Relaxed structures from a DFT study of these cases:
- pseudomorphic Fe on fcc Co(111)
- Fe (Im-3m)

They can include metastable forms and reference structures, such as a clean host or a free molecule. Learned potentials proposed many of the starting structures, and made any amorphous part.

Whole layers (Co8Fe, net moment 17.4 μB), relaxed in r2SCAN+rVV10 with the first 2 atoms held:
9
Lattice="2.4772 0 0 1.2386 2.1453 0 0 0 36.2" pbc="T T F"
Co 1.239 0.715 2
Co 2.477 1.43 4.023
Co 0 0 6.053
Co 1.239 0.715 8.071
Co 2.477 1.43 10.093
Co 0 0 12.112
Co 1.239 0.715 14.139
Co 2.477 1.43 16.128
Fe 1.239 0.715 18.256

Whole layers (Co8Fe, net moment 15.4 μB), relaxed in PBEsol with the first 2 atoms held:
9
Lattice="2.4512 0 0 1.2256 2.1228 0 0 0 35.8206" pbc="T T F"
Co 1.226 0.708 1.979
Co 2.451 1.415 3.98
Co 1.226 2.122 6.003
Co 1.226 0.707 7.992
Co 2.451 1.414 10.003
Co 1.225 2.121 11.995
Co 1.225 0.706 14.01
Co 2.45 1.413 15.994
Fe 1.225 2.12 18.043

Whole layers (Co8Fe, net moment 15.6 μB), relaxed in rev-vdW-DF2 with the first 2 atoms held:
9
Lattice="2.473 0 0 1.2365 2.1416 0 0 0 36.1381" pbc="T T F"
Co 1.236 0.714 1.997
Co 2.473 1.428 4.016
Co 0.001 0.001 6.057
Co 1.238 0.715 8.064
Co 2.474 1.429 10.094
Co 0.001 0.001 12.104
Co 1.238 0.715 14.137
Co 2.474 1.428 16.138
Fe 2.472 0 18.214

Whole layers (Co8Fe, net moment 16.4 μB), relaxed in RPBE with the first 2 atoms held:
9
Lattice="2.5149 0 0 1.2574 2.178 0 0 0 36.7506" pbc="T T F"
Co 1.257 0.726 2.03
Co 2.515 1.452 4.084
Co 0.001 0.001 6.157
Co 1.258 0.726 8.199
Co 2.514 1.451 10.258
Co 3.77 2.177 12.306
Co 1.251 0.722 14.365
Co 2.52 1.455 16.405
Fe 0.536 0.309 18.506

Whole layers (Co8Fe, net moment 17.5 μB), relaxed in r2SCAN+rVV10 with the first 2 atoms held:
9
Lattice="2.4772 0 0 1.2386 2.1453 0 0 0 36.2" pbc="T T F"
Co 1.239 0.715 2
Co 2.477 1.43 4.023
Co 0 0 6.053
Co 1.239 0.716 8.072
Co 2.478 1.431 10.096
Co 0.001 0.001 12.116
Co 1.239 0.716 14.14
Co 2.478 1.431 16.146
Fe 2.476 0.001 18.243

Whole layers (Co8Fe, net moment 17.5 μB), relaxed in r2SCAN+rVV10 with the first 2 atoms held:
9
Lattice="2.4772 0 0 1.2386 2.1453 0 0 0 36.2" pbc="T T F"
Co 1.239 0.715 2
Co 2.477 1.43 4.023
Co 0.001 0 6.053
Co 1.238 0.715 8.072
Co 2.477 1.429 10.094
Co 1.239 2.145 12.117
Co 1.234 0.712 14.134
Co 2.525 1.457 16.147
Fe 0.574 0.33 18.22

Whole layers (Co8Fe2, net moment 20.2 μB), relaxed in r2SCAN+rVV10 with the first 2 atoms held:
10
Lattice="2.4772 0 0 1.2386 2.1453 0 0 0 36.2" pbc="T T F"
Co 1.239 0.715 2
Co 2.477 1.43 4.023
Co 0 0 6.053
Co 1.239 0.715 8.073
Co 2.477 1.43 10.096
Co 0 0 12.117
Co 1.239 0.715 14.143
Co 2.477 1.43 16.151
Fe 0 0 18.25
Fe 1.239 0.715 20.402

Whole layers (Co8Fe2, net moment 20.2 μB), relaxed in r2SCAN+rVV10 with the first 2 atoms held:
10
Lattice="2.4772 0 0 1.2386 2.1453 0 0 0 36.2" pbc="T T F"
Co 1.239 0.715 2
Co 2.477 1.43 4.023
Co 0 0 6.053
Co 1.239 0.715 8.073
Co 2.477 1.431 10.095
Co 2.477 0.001 12.118
Co 1.239 0.715 14.14
Co 2.477 1.415 16.15
Fe 1.239 1.931 18.264
Fe 2.477 0.988 20.415

Whole layers (Co8Fe2, net moment 20.2 μB), relaxed in r2SCAN+rVV10 with the first 2 atoms held:
10
Lattice="2.4772 0 0 1.2386 2.1453 0 0 0 36.2" pbc="T T F"
Co 1.239 0.715 2
Co 2.477 1.43 4.023
Co 0.001 0.001 6.053
Co 1.239 0.715 8.073
Co 2.479 1.431 10.096
Co 0 0 12.116
Co 1.24 0.716 14.141
Co 2.487 1.436 16.147
Fe 0.148 0.085 18.249
Fe 1.944 1.123 20.361

Whole layers (Co8Fe2, net moment 17.8 μB), relaxed in PBEsol with the first 2 atoms held:
10
Lattice="2.4512 0 0 1.2256 2.1228 0 0 0 35.8206" pbc="T T F"
Co 1.226 0.708 1.979
Co 2.451 1.415 3.98
Co 0.001 0 6.004
Co 1.226 0.708 7.992
Co 2.453 1.416 10.003
Co 3.676 2.122 11.995
Co 1.229 0.709 14.01
Co 2.444 1.411 15.993
Fe 0.046 0.026 18.047
Fe 1.831 1.057 20.133

Whole layers (Co8Fe2, net moment 18.2 μB), relaxed in rev-vdW-DF2 with the first 2 atoms held:
10
Lattice="2.473 0 0 1.2365 2.1416 0 0 0 36.1381" pbc="T T F"
Co 1.236 0.714 1.997
Co 2.473 1.428 4.016
Co 0.002 0.001 6.058
Co 1.239 0.715 8.065
Co 2.478 1.43 10.095
Co 0.004 0.001 12.105
Co 1.245 0.717 14.139
Co 2.473 1.426 16.137
Fe 0.064 0.034 18.219
Fe 1.873 1.079 20.328

Whole layers (Co8Fe2, net moment 18.9 μB), relaxed in RPBE with the first 2 atoms held:
10
Lattice="2.5149 0 0 1.2574 2.178 0 0 0 36.7506" pbc="T T F"
Co 1.257 0.726 2.03
Co 2.515 1.452 4.084
Co 0.002 0.001 6.158
Co 1.26 0.728 8.199
Co 2.519 1.455 10.26
Co 0.004 0.003 12.303
Co 1.264 0.73 14.37
Co 2.519 1.455 16.399
Fe 0.123 0.072 18.526
Fe 1.952 1.128 20.666

Whole layers (Co8Fe3, net moment 19.5 μB), relaxed in PBEsol with the first 2 atoms held:
11
Lattice="2.4512 0 0 1.2256 2.1228 0 0 0 35.8206" pbc="T T F"
Co 1.226 0.708 1.979
Co 2.451 1.415 3.98
Co 0.002 0.002 6.003
Co 1.227 0.71 7.993
Co 2.456 1.42 10.004
Co 0.002 0.004 11.998
Co 1.232 0.715 14.01
Co 2.444 1.415 15.998
Fe 0.061 0.043 18.031
Fe 1.677 1.023 20.111
Fe 3.433 2.088 22.178

Whole layers (Co8Fe3, net moment 20.5 μB), relaxed in rev-vdW-DF2 with the first 2 atoms held:
11
Lattice="2.473 0 0 1.2365 2.1416 0 0 0 36.1381" pbc="T T F"
Co 1.236 0.714 1.997
Co 2.473 1.428 4.016
Co 0.001 0 6.057
Co 1.237 0.713 8.064
Co 2.475 1.428 10.093
Co 1.236 2.14 12.104
Co 1.238 0.713 14.136
Co 2.464 1.42 16.137
Fe 0.094 0.051 18.212
Fe 1.838 1.057 20.335
Fe 3.679 2.119 22.44

Whole layers (Co8Fe3, net moment 21.4 μB), relaxed in RPBE with the first 2 atoms held:
11
Lattice="2.5149 0 0 1.2574 2.178 0 0 0 36.7506" pbc="T T F"
Co 1.257 0.726 2.03
Co 2.515 1.452 4.084
Co 0 0 6.157
Co 1.257 0.726 8.199
Co 2.514 1.452 10.259
Co 3.771 2.177 12.303
Co 1.256 0.726 14.368
Co 2.51 1.449 16.399
Fe 0.152 0.088 18.524
Fe 1.933 1.117 20.69
Fe 0.031 0.02 22.831

Whole layers (Co8Fe3, net moment 22.9 μB), relaxed in r2SCAN+rVV10 with the first 2 atoms held:
11
Lattice="2.4772 0 0 1.2386 2.1453 0 0 0 36.2" pbc="T T F"
Co 1.239 0.715 2
Co 2.477 1.43 4.023
Co 0 0.001 6.053
Co 1.239 0.716 8.072
Co 2.479 1.432 10.095
Co 2.477 0.001 12.116
Co 1.239 0.716 14.14
Co 2.483 1.435 16.146
Fe 0.133 0.079 18.251
Fe 1.897 1.098 20.39
Fe 0.014 0.01 22.506

Whole layers (Co8Fe, net moment 17.4 μB), relaxed in r2SCAN+rVV10 with the first 2 atoms held:
9
Lattice="2.4772 0 0 1.2386 2.1453 0 0 0 36.2" pbc="T T F"
Co 1.239 0.715 2
Co 2.477 1.43 4.023
Co 0 0 6.052
Co 1.239 0.715 8.074
Co 2.477 1.43 10.094
Co 0 0 12.12
Co 1.239 0.715 14.127
Fe 2.477 1.43 16.218
Co 0 0 18.317

Whole layers (Co8Fe, net moment 17.4 μB), relaxed in r2SCAN+rVV10 with the first 2 atoms held:
9
Lattice="2.4772 0 0 1.2386 2.1453 0 0 0 36.2" pbc="T T F"
Co 1.239 0.715 2
Co 2.477 1.43 4.023
Co 0 0 6.052
Co 1.239 0.715 8.074
Co 2.477 1.43 10.093
Co 0 0 12.12
Co 1.239 0.715 14.126
Fe 2.477 1.43 16.219
Co 1.239 0.715 18.337

Whole layers (Co8Fe, net moment 15.4 μB), relaxed in PBEsol with the first 2 atoms held:
9
Lattice="2.4512 0 0 1.2256 2.1228 0 0 0 35.8206" pbc="T T F"
Co 1.226 0.708 1.979
Co 2.451 1.415 3.98
Co 3.676 2.122 6.002
Co 1.223 0.706 7.992
Co 2.448 1.413 9.999
Co 3.673 2.119 11.997
Co 1.221 0.704 13.998
Fe 2.446 1.411 16.036
Co 3.673 2.119 18.05

Whole layers (Co8Fe, net moment 15.6 μB), relaxed in rev-vdW-DF2 with the first 2 atoms held:
9
Lattice="2.473 0 0 1.2365 2.1416 0 0 0 36.1381" pbc="T T F"
Co 1.236 0.714 1.997
Co 2.473 1.428 4.016
Co 2.473 0 6.056
Co 1.236 0.714 8.065
Co 2.472 1.428 10.09
Co 2.472 0 12.107
Co 1.235 0.715 14.125
Fe 2.468 1.425 16.185
Co 2.485 0.023 18.226

Whole layers (Co8Fe, net moment 16.3 μB), relaxed in RPBE with the first 2 atoms held:
9
Lattice="2.5149 0 0 1.2574 2.178 0 0 0 36.7506" pbc="T T F"
Co 1.257 0.726 2.03
Co 2.515 1.452 4.084
Co 1.257 2.177 6.155
Co 1.258 0.724 8.202
Co 2.514 1.448 10.254
Co 1.259 2.175 12.315
Co 1.253 0.719 14.354
Fe 2.531 1.457 16.463
Co 0.318 0.18 18.54

Whole layers (Co8Fe, net moment 17.4 μB), relaxed in r2SCAN+rVV10 with the first 2 atoms held:
9
Lattice="2.4772 0 0 1.2386 2.1453 0 0 0 36.2" pbc="T T F"
Co 1.239 0.715 2
Co 2.477 1.43 4.023
Co 1.239 2.144 6.052
Co 1.24 0.714 8.074
Co 2.478 1.427 10.093
Co 0.003 0 12.121
Co 1.242 0.713 14.125
Fe 2.543 1.474 16.213
Co 0.597 0.172 18.262

Whole layers (Co8Fe, net moment 17.4 μB), relaxed in r2SCAN+rVV10 with the first 2 atoms held:
9
Lattice="2.4772 0 0 1.2386 2.1453 0 0 0 36.2" pbc="T T F"
Co 1.239 0.715 2
Co 2.477 1.43 4.023
Co 2.477 0 6.053
Co 1.239 0.715 8.075
Co 2.476 1.43 10.094
Co 1.241 2.145 12.123
Co 1.239 0.715 14.127
Fe 2.545 1.458 16.216
Co 0.447 0.423 18.266
